Relaxed structures from a DFT study of an adlayer of NH2 on N/Ti-terminated TiN(100)

They can include metastable forms and reference structures, such as a clean host or a free molecule. Learned potentials proposed many of the starting structures, and made any amorphous part.

A slab (H12N54Ti48), relaxed in rev-vdW-DF2 with the first 48 atoms held:
114
Lattice="10.7848 0 0 -4.148 9.9552 0 0 0 22.5" pbc="T T F"
N 0.01 0 6
Ti 2.084 0.415 6
N 4.158 0.83 6
Ti 6.232 1.244 6
N 8.306 1.659 6
Ti -0.405 2.074 6
N 1.669 2.489 6
Ti 3.743 2.904 6
N 5.817 3.318 6
Ti 7.891 3.733 6
N -0.82 4.148 6
Ti 1.254 4.563 6
N 3.328 4.978 6
Ti 5.402 5.392 6
N 7.476 5.807 6
Ti -1.234 6.222 6
N 0.84 6.637 6
Ti 2.914 7.052 6
N 4.988 7.466 6
Ti 7.062 7.881 6
N -1.649 8.296 6
Ti 0.425 8.711 6
N 2.499 9.126 6
Ti 4.573 9.54 6
Ti 0.01 0 8.115
N 2.084 0.415 8.115
Ti 4.158 0.83 8.115
N 6.232 1.244 8.115
Ti 8.306 1.659 8.115
N -0.405 2.074 8.115
Ti 1.669 2.489 8.115
N 3.743 2.904 8.115
Ti 5.817 3.318 8.115
N 7.891 3.733 8.115
Ti -0.82 4.148 8.115
N 1.254 4.563 8.115
Ti 3.328 4.978 8.115
N 5.402 5.392 8.115
Ti 7.476 5.807 8.115
N -1.234 6.222 8.115
Ti 0.84 6.637 8.115
N 2.914 7.052 8.115
Ti 4.988 7.466 8.115
N 7.062 7.881 8.115
Ti -1.649 8.296 8.115
N 0.425 8.711 8.115
Ti 2.499 9.126 8.115
N 4.573 9.54 8.115
Ti 2.124 0.433 10.218
Ti 6.224 1.21 10.237
Ti -0.446 2.123 10.226
N 1.662 2.487 10.241
Ti 3.745 2.901 10.21
Ti 7.915 3.744 10.237
Ti 1.278 4.556 10.214
N 3.333 4.979 10.239
Ti 5.397 5.391 10.216
Ti -1.26 6.165 10.226
N 0.834 6.639 10.246
Ti 2.927 7.058 10.205
N 4.989 7.476 10.241
Ti 7.061 7.831 10.214
N -1.646 8.289 10.246
Ti 0.452 8.75 10.208
Ti 4.522 9.57 10.216
N 0.008 0.003 10.254
N 4.162 0.832 10.258
N 8.298 1.667 10.262
N 5.825 3.312 10.254
N -0.812 4.151 10.272
N 7.474 5.798 10.264
N 2.497 9.124 10.262
Ti 0.009 0.009 12.213
Ti 1.692 2.498 12.219
Ti 5.801 3.318 12.228
Ti 0.859 6.636 12.211
Ti 4.985 7.466 12.213
Ti -1.653 8.289 12.219
N 6.204 1.234 12.345
N -0.386 2.077 12.348
N 3.747 2.912 12.277
N 7.881 3.738 12.333
N 1.3 4.576 12.309
N 5.376 5.389 12.322
N -1.213 6.229 12.348
N 2.92 7.051 12.278
N 0.402 8.694 12.294
N 4.581 9.534 12.331
N 2.075 0.411 12.369
N 7.053 7.89 12.357
Ti -0.808 4.153 12.534
Ti 2.488 9.1 12.542
Ti 4.142 0.822 12.552
Ti 8.304 1.655 12.577
Ti 3.334 4.984 12.568
Ti 7.463 5.817 12.576
N 4.123 0.901 14.503
N 8.243 1.62 14.493
N -0.675 4.175 14.502
N 3.343 4.996 14.506
N 7.418 5.812 14.508
N 2.413 8.846 14.474
H 7.827 0.826 14.992
H 4.882 1.326 15.042
H -0.308 3.39 15.046
H -0.583 5.035 15.047
H 7.969 5.114 15.018
H 2.792 8.028 14.959
H 1.595 9.211 14.973
H 3.284 0.86 15.084
H 8.501 2.397 15.104
H 2.524 4.826 15.093
H 4.188 5.014 15.081
H 6.96 6.457 15.151

A slab (H16N56Ti48), relaxed in rev-vdW-DF2 with the first 48 atoms held:
120
Lattice="10.7848 0 0 -4.148 9.9552 0 0 0 22.5" pbc="T T F"
N 0.01 0 6
Ti 2.084 0.415 6
N 4.158 0.83 6
Ti 6.232 1.244 6
N 8.306 1.659 6
Ti -0.405 2.074 6
N 1.669 2.489 6
Ti 3.743 2.904 6
N 5.817 3.318 6
Ti 7.891 3.733 6
N -0.82 4.148 6
Ti 1.254 4.563 6
N 3.328 4.978 6
Ti 5.402 5.392 6
N 7.476 5.807 6
Ti -1.234 6.222 6
N 0.84 6.637 6
Ti 2.914 7.052 6
N 4.988 7.466 6
Ti 7.062 7.881 6
N -1.649 8.296 6
Ti 0.425 8.711 6
N 2.499 9.126 6
Ti 4.573 9.54 6
Ti 0.01 0 8.115
N 2.084 0.415 8.115
Ti 4.158 0.83 8.115
N 6.232 1.244 8.115
Ti 8.306 1.659 8.115
N -0.405 2.074 8.115
Ti 1.669 2.489 8.115
N 3.743 2.904 8.115
Ti 5.817 3.318 8.115
N 7.891 3.733 8.115
Ti -0.82 4.148 8.115
N 1.254 4.563 8.115
Ti 3.328 4.978 8.115
N 5.402 5.392 8.115
Ti 7.476 5.807 8.115
N -1.234 6.222 8.115
Ti 0.84 6.637 8.115
N 2.914 7.052 8.115
Ti 4.988 7.466 8.115
N 7.062 7.881 8.115
Ti -1.649 8.296 8.115
N 0.425 8.711 8.115
Ti 2.499 9.126 8.115
N 4.573 9.54 8.115
Ti 2.062 0.409 10.211
N 4.149 0.809 10.232
Ti 6.232 1.261 10.204
Ti -0.424 2.118 10.232
Ti 3.746 2.916 10.205
Ti 7.876 3.727 10.204
Ti 1.27 4.552 10.247
Ti 5.392 5.385 10.205
N 7.492 5.824 10.232
Ti -1.176 6.224 10.224
Ti 2.93 7.042 10.247
Ti 7.059 7.904 10.211
Ti 0.446 8.656 10.224
Ti 4.525 9.541 10.232
N 10.77 0.017 10.255
N 8.291 1.669 10.275
N 1.659 2.484 10.257
N 5.813 3.321 10.26
N -0.813 4.157 10.263
N 3.339 4.971 10.288
N 0.866 6.62 10.279
N 4.989 7.478 10.257
N -1.646 8.294 10.252
N 2.493 9.116 10.263
Ti 10.758 0.025 12.226
Ti 4.143 0.808 12.185
N 6.153 1.233 12.223
N 3.75 2.825 12.23
N 7.871 3.81 12.222
N 5.478 5.416 12.23
Ti 7.491 5.829 12.185
N 2.063 0.411 12.315
N 1.296 4.518 12.337
N -1.219 6.219 12.33
N 2.972 7.031 12.337
N 7.058 7.902 12.316
N 0.433 8.698 12.33
Ti 8.2 1.73 12.387
N -0.458 2.085 12.353
Ti 3.422 4.915 12.406
N 4.542 9.585 12.353
Ti -0.825 4.144 12.53
Ti 0.877 6.612 12.542
Ti 2.501 9.132 12.53
Ti 1.673 2.465 12.553
Ti 5.011 7.472 12.553
Ti -1.66 8.303 12.566
Ti 5.808 3.324 12.688
N 7.119 2.452 14.164
N 4.49 4.203 14.167
N 1.757 2.329 14.492
N -0.947 4.164 14.488
N 0.993 6.535 14.485
N 5.17 7.445 14.492
N -1.641 8.29 14.5
N 2.438 9.239 14.488
H 6.69 1.724 14.747
H 7.625 3.128 14.746
H 3.946 3.549 14.744
H 4.885 4.955 14.744
H -0.866 7.775 14.942
H 2.057 1.514 15.03
H -1.238 4.972 15.042
H 0.78 5.66 14.972
H 1.711 7.082 14.969
H 6.037 7.483 15.03
H 1.581 9.213 15.045
H 1.365 3.045 15.108
H -0.892 3.33 15.076
H 4.358 7.521 15.109
H 3.233 9.503 15.073
H -2.266 8.704 15.192

A slab (H16N56Ti48), relaxed in rev-vdW-DF2 with the first 48 atoms held:
120
Lattice="10.7848 0 0 -4.148 9.9552 0 0 0 22.5" pbc="T T F"
N 0.01 0 6
Ti 2.084 0.415 6
N 4.158 0.83 6
Ti 6.232 1.244 6
N 8.306 1.659 6
Ti -0.405 2.074 6
N 1.669 2.489 6
Ti 3.743 2.904 6
N 5.817 3.318 6
Ti 7.891 3.733 6
N -0.82 4.148 6
Ti 1.254 4.563 6
N 3.328 4.978 6
Ti 5.402 5.392 6
N 7.476 5.807 6
Ti -1.234 6.222 6
N 0.84 6.637 6
Ti 2.914 7.052 6
N 4.988 7.466 6
Ti 7.062 7.881 6
N -1.649 8.296 6
Ti 0.425 8.711 6
N 2.499 9.126 6
Ti 4.573 9.54 6
Ti 0.01 0 8.115
N 2.084 0.415 8.115
Ti 4.158 0.83 8.115
N 6.232 1.244 8.115
Ti 8.306 1.659 8.115
N -0.405 2.074 8.115
Ti 1.669 2.489 8.115
N 3.743 2.904 8.115
Ti 5.817 3.318 8.115
N 7.891 3.733 8.115
Ti -0.82 4.148 8.115
N 1.254 4.563 8.115
Ti 3.328 4.978 8.115
N 5.402 5.392 8.115
Ti 7.476 5.807 8.115
N -1.234 6.222 8.115
Ti 0.84 6.637 8.115
N 2.914 7.052 8.115
Ti 4.988 7.466 8.115
N 7.062 7.881 8.115
Ti -1.649 8.296 8.115
N 0.425 8.711 8.115
Ti 2.499 9.126 8.115
N 4.573 9.54 8.115
Ti 2.092 0.385 10.23
Ti 6.23 1.207 10.226
Ti -0.434 2.063 10.226
N 1.665 2.481 10.248
Ti 3.74 2.918 10.21
N 5.823 3.313 10.249
Ti 7.927 3.723 10.216
Ti 1.252 4.563 10.204
N 3.332 4.982 10.239
Ti 5.417 5.399 10.204
Ti -1.273 6.211 10.225
N 0.831 6.642 10.249
Ti 2.919 7.047 10.211
Ti 7.098 7.901 10.229
Ti 0.41 8.741 10.222
Ti 4.567 9.577 10.232
N 0.011 0.002 10.257
N 4.154 0.837 10.261
N 8.297 1.659 10.263
N -0.816 4.146 10.253
N 7.476 5.807 10.253
N 4.995 7.478 10.251
N -1.643 8.291 10.265
N 2.499 9.119 10.26
Ti 1.676 2.515 12.215
Ti 5.808 3.333 12.217
Ti 0.851 6.62 12.216
Ti 4.994 7.463 12.214
N 2.099 0.428 12.327
N 6.195 1.241 12.314
N -0.403 2.089 12.322
N 3.738 2.945 12.309
N 7.892 3.724 12.277
N 1.265 4.57 12.269
N 5.408 5.401 12.285
N -1.231 6.187 12.324
N 2.927 7.025 12.319
N 7.062 7.878 12.319
N 0.428 8.706 12.3
N 4.559 9.534 12.329
Ti 4.155 0.843 12.538
Ti 8.282 1.673 12.541
Ti -0.812 4.149 12.532
Ti 7.457 5.789 12.543
Ti -1.633 8.282 12.548
Ti 2.489 9.101 12.545
Ti 0.015 0.01 12.574
Ti 3.334 4.985 12.557
N 0.005 0.029 14.482
N 4.122 0.961 14.498
N 8.132 1.755 14.466
N -0.69 4.165 14.489
N 3.329 4.976 14.497
N 7.306 5.626 14.47
N -1.546 8.167 14.472
N 2.441 8.976 14.486
H 10.053 0.496 15.021
H 3.247 0.97 15.028
H 7.591 1.03 14.95
H 4.863 1.406 15.045
H 8.277 2.595 15.031
H -0.405 3.324 14.999
H -0.385 4.99 15.013
H 8.022 5.074 14.958
H 6.433 5.655 15.002
H -2.062 7.434 14.972
H 1.585 9.235 14.987
H -3.464 9.465 15.044
H 3.478 4.143 15.069
H 3.019 5.75 15.088
H 3.118 8.536 15.111
H -0.882 8.671 15.062

A slab (H16N56Ti48), relaxed in rev-vdW-DF2 with the first 48 atoms held:
120
Lattice="10.7848 0 0 -4.148 9.9552 0 0 0 22.5" pbc="T T F"
N 0.01 0 6
Ti 2.084 0.415 6
N 4.158 0.83 6
Ti 6.232 1.244 6
N 8.306 1.659 6
Ti -0.405 2.074 6
N 1.669 2.489 6
Ti 3.743 2.904 6
N 5.817 3.318 6
Ti 7.891 3.733 6
N -0.82 4.148 6
Ti 1.254 4.563 6
N 3.328 4.978 6
Ti 5.402 5.392 6
N 7.476 5.807 6
Ti -1.234 6.222 6
N 0.84 6.637 6
Ti 2.914 7.052 6
N 4.988 7.466 6
Ti 7.062 7.881 6
N -1.649 8.296 6
Ti 0.425 8.711 6
N 2.499 9.126 6
Ti 4.573 9.54 6
Ti 0.01 0 8.115
N 2.084 0.415 8.115
Ti 4.158 0.83 8.115
N 6.232 1.244 8.115
Ti 8.306 1.659 8.115
N -0.405 2.074 8.115
Ti 1.669 2.489 8.115
N 3.743 2.904 8.115
Ti 5.817 3.318 8.115
N 7.891 3.733 8.115
Ti -0.82 4.148 8.115
N 1.254 4.563 8.115
Ti 3.328 4.978 8.115
N 5.402 5.392 8.115
Ti 7.476 5.807 8.115
N -1.234 6.222 8.115
Ti 0.84 6.637 8.115
N 2.914 7.052 8.115
Ti 4.988 7.466 8.115
N 7.062 7.881 8.115
Ti -1.649 8.296 8.115
N 0.425 8.711 8.115
Ti 2.499 9.126 8.115
N 4.573 9.54 8.115
Ti 2.094 0.422 10.205
N 4.155 0.83 10.248
Ti 6.181 1.271 10.211
Ti -0.409 2.078 10.214
N 1.675 2.499 10.25
Ti 3.779 2.919 10.223
Ti 7.883 3.775 10.228
Ti 1.247 4.599 10.221
Ti -1.227 6.184 10.226
Ti 2.924 7.009 10.211
Ti 7.028 7.878 10.227
N -1.657 8.288 10.248
Ti 0.423 8.694 10.2
N 2.502 9.125 10.247
Ti 4.614 9.507 10.206
N 0.013 0.002 10.253
N 8.297 1.658 10.254
N 5.825 3.328 10.267
N -0.819 4.143 10.259
N 3.334 4.971 10.261
Ti 5.406 5.397 10.254
N 7.474 5.816 10.269
N 0.837 6.636 10.25
N 4.985 7.458 10.262
Ti 8.305 1.647 12.214
Ti 1.678 2.481 12.216
Ti -1.645 8.315 12.213
Ti 2.481 9.114 12.206
N 2.099 0.424 12.29
N 6.225 1.209 12.347
N -0.407 2.059 12.319
N 3.747 2.883 12.288
N 7.911 3.73 12.315
N 1.262 4.568 12.304
N 5.395 5.402 12.347
N -1.22 6.232 12.317
N 2.898 7.047 12.277
N 7.06 7.922 12.321
N 0.422 8.704 12.263
N 4.554 9.551 12.305
Ti 4.149 0.814 12.545
Ti 5.829 3.297 12.547
Ti 3.311 4.971 12.534
Ti 0.836 6.655 12.534
Ti 4.965 7.493 12.544
Ti 0.016 0.017 12.552
Ti -0.807 4.125 12.557
Ti 7.492 5.828 12.558
N 0.078 0.135 14.494
N 3.974 0.651 14.482
N 5.928 3.258 14.471
N -0.686 4.076 14.487
N 3.223 4.824 14.473
N 7.535 5.966 14.473
N 0.884 6.833 14.479
N 4.806 7.549 14.475
H 3.065 0.571 14.944
H 4.027 4.325 14.88
H 4.274 6.803 14.94
H 0.103 1.002 15.034
H 6.468 3.967 14.978
H 2.367 4.599 14.986
H -0.188 4.846 14.952
H 6.817 6.498 14.977
H 1.76 6.658 14.98
H 0.31 7.499 15.002
H 4.834 8.408 15.029
H 4.714 0.407 15.144
H 5.515 2.547 15.077
H 8.313 5.651 15.055
H 6.855 9.286 15.109
H -1.126 3.444 15.157

A slab (H16N56Ti48), relaxed in rev-vdW-DF2 with the first 48 atoms held:
120
Lattice="10.7848 0 0 -4.148 9.9552 0 0 0 22.5" pbc="T T F"
N 0.01 0 6
Ti 2.084 0.415 6
N 4.158 0.83 6
Ti 6.232 1.244 6
N 8.306 1.659 6
Ti -0.405 2.074 6
N 1.669 2.489 6
Ti 3.743 2.904 6
N 5.817 3.318 6
Ti 7.891 3.733 6
N -0.82 4.148 6
Ti 1.254 4.563 6
N 3.328 4.978 6
Ti 5.402 5.392 6
N 7.476 5.807 6
Ti -1.234 6.222 6
N 0.84 6.637 6
Ti 2.914 7.052 6
N 4.988 7.466 6
Ti 7.062 7.881 6
N -1.649 8.296 6
Ti 0.425 8.711 6
N 2.499 9.126 6
Ti 4.573 9.54 6
Ti 0.01 0 8.115
N 2.084 0.415 8.115
Ti 4.158 0.83 8.115
N 6.232 1.244 8.115
Ti 8.306 1.659 8.115
N -0.405 2.074 8.115
Ti 1.669 2.489 8.115
N 3.743 2.904 8.115
Ti 5.817 3.318 8.115
N 7.891 3.733 8.115
Ti -0.82 4.148 8.115
N 1.254 4.563 8.115
Ti 3.328 4.978 8.115
N 5.402 5.392 8.115
Ti 7.476 5.807 8.115
N -1.234 6.222 8.115
Ti 0.84 6.637 8.115
N 2.914 7.052 8.115
Ti 4.988 7.466 8.115
N 7.062 7.881 8.115
Ti -1.649 8.296 8.115
N 0.425 8.711 8.115
Ti 2.499 9.126 8.115
N 4.573 9.54 8.115
Ti 2.035 0.41 10.22
N 4.146 0.81 10.239
Ti 6.233 1.264 10.199
Ti -0.409 2.07 10.248
Ti 3.744 2.914 10.204
Ti 7.891 3.718 10.206
Ti 1.27 4.542 10.247
Ti 5.395 5.343 10.197
N 7.489 5.83 10.234
Ti -1.167 6.231 10.227
Ti 2.871 7.036 10.219
N 4.99 7.476 10.247
Ti 7.101 7.957 10.206
Ti 0.43 8.662 10.22
N 2.495 9.119 10.246
Ti 4.545 9.588 10.222
N 10.772 0.017 10.275
N 8.296 1.675 10.278
N 1.661 2.483 10.259
N 5.817 3.319 10.269
N -0.812 4.149 10.266
N 3.338 4.97 10.282
N 0.855 6.615 10.276
N -1.641 8.296 10.256
Ti 4.151 0.811 12.19
N 6.154 1.226 12.227
N 3.76 2.835 12.226
N 7.876 3.816 12.223
Ti 7.486 5.835 12.181
Ti 4.979 7.487 12.193
N 2.075 0.417 12.313
N 1.298 4.515 12.329
N 5.475 5.445 12.266
N -1.219 6.217 12.334
N 2.96 7.027 12.32
N 7.048 7.9 12.339
N 0.452 8.706 12.32
N 4.517 9.553 12.311
Ti 8.205 1.725 12.384
N -0.456 2.081 12.366
Ti 3.436 4.92 12.401
Ti 10.753 0.007 12.539
Ti -0.831 4.154 12.539
Ti 0.903 6.612 12.532
Ti 2.5 9.13 12.547
Ti 1.683 2.483 12.554
Ti -1.648 8.296 12.568
Ti 5.822 3.319 12.68
N 7.132 2.445 14.16
N 4.483 4.173 14.185
N 1.779 2.45 14.489
N -0.973 4.203 14.49
N 1.045 6.521 14.478
N -1.562 8.296 14.484
N 2.591 9.208 14.488
N 6.492 9.894 14.506
H 6.714 1.712 14.745
H 7.673 3.104 14.731
H 3.954 3.466 14.71
H 4.918 4.827 14.845
H 0.638 5.701 14.938
H 1.614 1.578 15
H -1.378 4.958 15.048
H 1.871 6.862 14.975
H -0.766 7.844 14.952
H 6.454 9.021 15.037
H 3.429 9.452 15.019
H 10.215 0.687 15.059
H 1.691 3.262 15.102
H -0.65 3.443 15.091
H -2.122 8.886 15.102
H 1.819 8.974 15.115

A slab (H20N58Ti48), relaxed in rev-vdW-DF2 with the first 48 atoms held:
126
Lattice="10.7848 0 0 -4.148 9.9552 0 0 0 22.5" pbc="T T F"
N 0.01 0 6
Ti 2.084 0.415 6
N 4.158 0.83 6
Ti 6.232 1.244 6
N 8.306 1.659 6
Ti -0.405 2.074 6
N 1.669 2.489 6
Ti 3.743 2.904 6
N 5.817 3.318 6
Ti 7.891 3.733 6
N -0.82 4.148 6
Ti 1.254 4.563 6
N 3.328 4.978 6
Ti 5.402 5.392 6
N 7.476 5.807 6
Ti -1.234 6.222 6
N 0.84 6.637 6
Ti 2.914 7.052 6
N 4.988 7.466 6
Ti 7.062 7.881 6
N -1.649 8.296 6
Ti 0.425 8.711 6
N 2.499 9.126 6
Ti 4.573 9.54 6
Ti 0.01 0 8.115
N 2.084 0.415 8.115
Ti 4.158 0.83 8.115
N 6.232 1.244 8.115
Ti 8.306 1.659 8.115
N -0.405 2.074 8.115
Ti 1.669 2.489 8.115
N 3.743 2.904 8.115
Ti 5.817 3.318 8.115
N 7.891 3.733 8.115
Ti -0.82 4.148 8.115
N 1.254 4.563 8.115
Ti 3.328 4.978 8.115
N 5.402 5.392 8.115
Ti 7.476 5.807 8.115
N -1.234 6.222 8.115
Ti 0.84 6.637 8.115
N 2.914 7.052 8.115
Ti 4.988 7.466 8.115
N 7.062 7.881 8.115
Ti -1.649 8.296 8.115
N 0.425 8.711 8.115
Ti 2.499 9.126 8.115
N 4.573 9.54 8.115
Ti 2.074 0.411 10.245
Ti 6.199 1.239 10.223
Ti -0.405 2.083 10.233
Ti 3.752 2.871 10.223
Ti 7.884 3.713 10.194
Ti 1.266 4.556 10.232
Ti 5.386 5.378 10.194
N 7.489 5.826 10.23
Ti -1.171 6.232 10.209
Ti 2.922 7.056 10.233
Ti 7.046 7.943 10.209
Ti 0.426 8.7 10.244
Ti 4.562 9.549 10.233
N -0.003 0.019 10.268
N 4.144 0.808 10.251
N 8.289 1.664 10.289
N 1.664 2.485 10.26
N 5.814 3.314 10.266
N -0.813 4.153 10.252
N 3.34 4.963 10.289
N 0.862 6.632 10.268
N 4.99 7.475 10.252
N -1.649 8.296 10.258
N 2.498 9.12 10.259
N 6.165 1.222 12.228
N 3.748 2.832 12.228
N 7.877 3.811 12.21
N 5.48 5.41 12.21
Ti 7.485 5.819 12.169
N 2.056 0.413 12.32
N -0.452 2.12 12.323
N 1.282 4.551 12.304
N -1.219 6.209 12.303
N 2.975 7.025 12.323
N 7.044 7.891 12.304
N 0.433 8.685 12.32
N 4.55 9.561 12.304
Ti 8.222 1.734 12.402
Ti 3.429 4.93 12.401
Ti 10.748 0.03 12.548
Ti 4.15 0.817 12.519
Ti 1.661 2.508 12.525
Ti -0.835 4.166 12.521
Ti 0.885 6.605 12.547
Ti 5.011 7.459 12.522
Ti -1.665 8.273 12.542
Ti 2.52 9.124 12.526
Ti 5.82 3.323 12.669
N 7.144 2.469 14.152
N 4.52 4.218 14.15
N 10.661 0.126 14.475
N 4.159 0.831 14.474
N 1.706 2.609 14.456
N -0.968 4.196 14.474
N 1.009 6.562 14.474
N 5.092 7.349 14.474
N -1.726 8.178 14.465
N 2.592 9.204 14.457
H 6.776 1.719 14.745
H 7.672 3.147 14.712
H 3.965 3.589 14.74
H 4.94 4.964 14.714
H 3.646 0.066 14.932
H 0.3 0.932 14.948
H 1.589 7.264 14.947
H 2.377 2.027 14.969
H 1.302 3.36 15.018
H -1.271 5.006 15.021
H 0.812 5.737 15.044
H 5.956 7.384 15.019
H -1.025 7.665 15.01
H -2.466 8.625 15.015
H 3.439 9.109 15.02
H 1.797 9.598 14.969
H 5.824 9.588 15.045
H -0.909 3.365 15.066
H 4.303 7.079 15.066
H 4.58 1.469 15.151

A slab (H20N58Ti48), relaxed in rev-vdW-DF2 with the first 48 atoms held:
126
Lattice="10.7848 0 0 -4.148 9.9552 0 0 0 22.5" pbc="T T F"
N 0.01 0 6
Ti 2.084 0.415 6
N 4.158 0.83 6
Ti 6.232 1.244 6
N 8.306 1.659 6
Ti -0.405 2.074 6
N 1.669 2.489 6
Ti 3.743 2.904 6
N 5.817 3.318 6
Ti 7.891 3.733 6
N -0.82 4.148 6
Ti 1.254 4.563 6
N 3.328 4.978 6
Ti 5.402 5.392 6
N 7.476 5.807 6
Ti -1.234 6.222 6
N 0.84 6.637 6
Ti 2.914 7.052 6
N 4.988 7.466 6
Ti 7.062 7.881 6
N -1.649 8.296 6
Ti 0.425 8.711 6
N 2.499 9.126 6
Ti 4.573 9.54 6
Ti 0.01 0 8.115
N 2.084 0.415 8.115
Ti 4.158 0.83 8.115
N 6.232 1.244 8.115
Ti 8.306 1.659 8.115
N -0.405 2.074 8.115
Ti 1.669 2.489 8.115
N 3.743 2.904 8.115
Ti 5.817 3.318 8.115
N 7.891 3.733 8.115
Ti -0.82 4.148 8.115
N 1.254 4.563 8.115
Ti 3.328 4.978 8.115
N 5.402 5.392 8.115
Ti 7.476 5.807 8.115
N -1.234 6.222 8.115
Ti 0.84 6.637 8.115
N 2.914 7.052 8.115
Ti 4.988 7.466 8.115
N 7.062 7.881 8.115
Ti -1.649 8.296 8.115
N 0.425 8.711 8.115
Ti 2.499 9.126 8.115
N 4.573 9.54 8.115
Ti 2.06 0.414 10.242
N 4.146 0.809 10.24
Ti 6.202 1.285 10.199
Ti -0.405 2.092 10.23
Ti 3.745 2.881 10.223
Ti 7.891 3.763 10.221
Ti 1.253 4.557 10.231
Ti 5.435 5.387 10.219
N 7.488 5.827 10.246
Ti -1.22 6.219 10.24
Ti 2.93 7.011 10.212
Ti 7.062 7.89 10.24
Ti 0.381 8.682 10.211
N 2.497 9.118 10.245
Ti 4.615 9.554 10.209
N 0.006 0.011 10.264
N 8.293 1.673 10.283
N 1.667 2.484 10.258
N 5.819 3.322 10.282
N -0.813 4.155 10.256
N 3.346 4.959 10.292
N 0.851 6.627 10.259
N 4.991 7.473 10.255
N -1.658 8.295 10.268
N 6.183 1.204 12.217
N 3.753 2.82 12.222
N 7.887 3.802 12.223
N 5.466 5.419 12.219
Ti 2.498 9.119 12.187
N 2.065 0.417 12.326
N -0.435 2.103 12.299
N 1.294 4.547 12.316
N -1.214 6.219 12.315
N 2.941 7.045 12.305
N 7.033 7.901 12.315
N 0.442 8.678 12.299
N 4.53 9.577 12.312
Ti 8.227 1.707 12.397
Ti 3.411 4.914 12.402
Ti 10.736 0.022 12.547
Ti 4.181 0.808 12.514
Ti 1.669 2.482 12.522
Ti -0.806 4.148 12.525
Ti 7.47 5.814 12.518
Ti 4.962 7.474 12.534
Ti -1.647 8.295 12.529
Ti 0.895 6.628 12.556
Ti 5.82 3.314 12.656
N 4.506 4.195 14.143
N 7.162 2.398 14.152
N 10.629 0.11 14.476
N 4.314 0.773 14.46
N 1.754 2.54 14.462
N -0.864 4.081 14.462
N 7.429 5.771 14.466
N 0.979 6.59 14.49
N 4.708 7.411 14.462
N -1.684 8.312 14.462
H 6.751 1.672 14.747
H 7.702 3.053 14.727
H 3.962 3.551 14.726
H 4.856 4.981 14.702
H 0.299 0.901 14.948
H 2.452 1.941 14.919
H -1.6 4.652 14.901
H 7.856 6.591 14.915
H 3.827 7.208 14.938
H -0.322 9.941 14.906
H -0.606 3.267 15.022
H 1.513 3.356 15.029
H 0.549 5.779 14.955
H -1.024 7.788 15.041
H -2.421 8.806 14.978
H 5.721 9.655 15.022
H 4.803 1.351 15.143
H 6.834 5.252 15.111
H 5.493 7.393 15.117
H 1.36 7.257 15.161

A slab (H20N58Ti48), relaxed in rev-vdW-DF2 with the first 48 atoms held:
126
Lattice="10.7848 0 0 -4.148 9.9552 0 0 0 22.5" pbc="T T F"
N 0.01 0 6
Ti 2.084 0.415 6
N 4.158 0.83 6
Ti 6.232 1.244 6
N 8.306 1.659 6
Ti -0.405 2.074 6
N 1.669 2.489 6
Ti 3.743 2.904 6
N 5.817 3.318 6
Ti 7.891 3.733 6
N -0.82 4.148 6
Ti 1.254 4.563 6
N 3.328 4.978 6
Ti 5.402 5.392 6
N 7.476 5.807 6
Ti -1.234 6.222 6
N 0.84 6.637 6
Ti 2.914 7.052 6
N 4.988 7.466 6
Ti 7.062 7.881 6
N -1.649 8.296 6
Ti 0.425 8.711 6
N 2.499 9.126 6
Ti 4.573 9.54 6
Ti 0.01 0 8.115
N 2.084 0.415 8.115
Ti 4.158 0.83 8.115
N 6.232 1.244 8.115
Ti 8.306 1.659 8.115
N -0.405 2.074 8.115
Ti 1.669 2.489 8.115
N 3.743 2.904 8.115
Ti 5.817 3.318 8.115
N 7.891 3.733 8.115
Ti -0.82 4.148 8.115
N 1.254 4.563 8.115
Ti 3.328 4.978 8.115
N 5.402 5.392 8.115
Ti 7.476 5.807 8.115
N -1.234 6.222 8.115
Ti 0.84 6.637 8.115
N 2.914 7.052 8.115
Ti 4.988 7.466 8.115
N 7.062 7.881 8.115
Ti -1.649 8.296 8.115
N 0.425 8.711 8.115
Ti 2.499 9.126 8.115
N 4.573 9.54 8.115
Ti 2.099 0.373 10.217
N 4.157 0.828 10.25
Ti 6.234 1.197 10.209
Ti -0.44 2.058 10.212
N 1.664 2.486 10.249
Ti 3.743 2.914 10.196
N 5.824 3.32 10.248
Ti 7.932 3.743 10.21
N -0.815 4.149 10.247
Ti 1.241 4.603 10.199
N 3.331 4.983 10.242
Ti 5.399 5.441 10.213
Ti -1.242 6.229 10.241
Ti 2.915 7.052 10.239
Ti 7.064 7.884 10.249
Ti 0.423 8.703 10.239
Ti 4.579 9.53 10.245
N 8.299 1.654 10.253
N 7.478 5.81 10.257
N 0.838 6.644 10.257
N 4.989 7.474 10.27
N -1.649 8.29 10.269
N 2.501 9.117 10.265
N -4.137 9.953 10.258
Ti 1.678 2.502 12.207
Ti 5.811 3.319 12.2
N 2.102 0.438 12.316
N 6.197 1.251 12.291
N -0.41 2.077 12.274
N 3.748 2.919 12.257
N 7.9 3.724 12.273
N 1.265 4.556 12.251
N 5.402 5.375 12.301
N -1.225 6.199 12.324
N 2.911 7.022 12.317
N 7.066 7.883 12.316
N 0.421 8.729 12.298
N 4.568 9.556 12.324
Ti 4.152 0.854 12.529
Ti 8.287 1.686 12.526
Ti -0.794 4.121 12.528
Ti 3.333 4.942 12.54
Ti 0.853 6.604 12.512
Ti 4.992 7.458 12.549
Ti -1.651 8.304 12.548
Ti 2.483 9.143 12.534
Ti 0.012 0.033 12.558
Ti 7.475 5.775 12.559
N -0.603 4.013 14.45
N 0.02 0.172 14.468
N 4.131 1.027 14.487
N 8.124 1.807 14.451
N 3.261 4.717 14.463
N 7.49 5.612 14.47
N 0.87 6.588 14.46
N 4.976 7.413 14.471
N -1.669 8.304 14.473
N 2.493 9.165 14.465
H -0.015 6.947 14.845
H 7.6 1.033 14.885
H 0.015 4.71 14.889
H 8.236 5.089 14.947
H 1.636 7.136 14.864
H 3.253 8.67 14.947
H 10.088 0.691 14.987
H 3.285 1.261 15.013
H 4.951 1.348 15.01
H 8.074 2.671 14.994
H -0.616 3.13 14.966
H 3.676 3.938 14.979
H 2.444 5.093 14.962
H 4.557 6.635 14.993
H -2.188 7.594 15
H 5.519 8.068 15.04
H -1.102 8.932 15.049
H 1.67 9.333 15.048
H -3.389 9.715 15.043
H 6.722 5.901 15.078
